Relaxed crystal structures

Sr (Im-3m), relaxed in r2SCAN:
{"group": "Im-3m", "cell": {"a": 4.81}, "sites": [["Sr", "2a", 0, 0, 0]]}

SrCaSn (P-62m), relaxed in r2SCAN:
{"group": "P-62m", "cell": {"a": 8.488, "c": 5.064}, "sites": [["Sr", "3g", 0.5789, 0, 0.5], ["Ca", "3f", 0.2538, 0, 0], ["Sn", "2c", "1/3", "2/3", 0], ["Sn", "1b", 0, 0, 0.5]]}

Sr5CaSn3 (P3m1), relaxed in r2SCAN:
{"group": "P3m1", "cell": {"a": 5.611, "c": 13.747}, "sites": [["Sn", "1a", 0, 0, 0], ["Sn", "1c", "2/3", "1/3", 0.3248], ["Sn", "1b", "1/3", "2/3", 0.6613], ["Ca", "1a", 0, 0, 0.243], ["Sr", "1c", "2/3", "1/3", 0.0813], ["Sr", "1c", "2/3", "1/3", 0.5777], ["Sr", "1b", "1/3", "2/3", 0.406], ["Sr", "1b", "1/3", "2/3", 0.9139], ["Sr", "1a", 0, 0, 0.7472]]}

Sr4HgSn2 (R-3m), relaxed in r2SCAN:
{"group": "R-3m", "cell": {"a": 5.682, "c": 27.806}, "sites": [["Hg", "3a", 0, 0, 0], ["Sn", "6c", 0, 0, 0.2486], ["Sr", "6c", 0, 0, 0.1242], ["Sr", "6c", 0, 0, 0.3744]]}
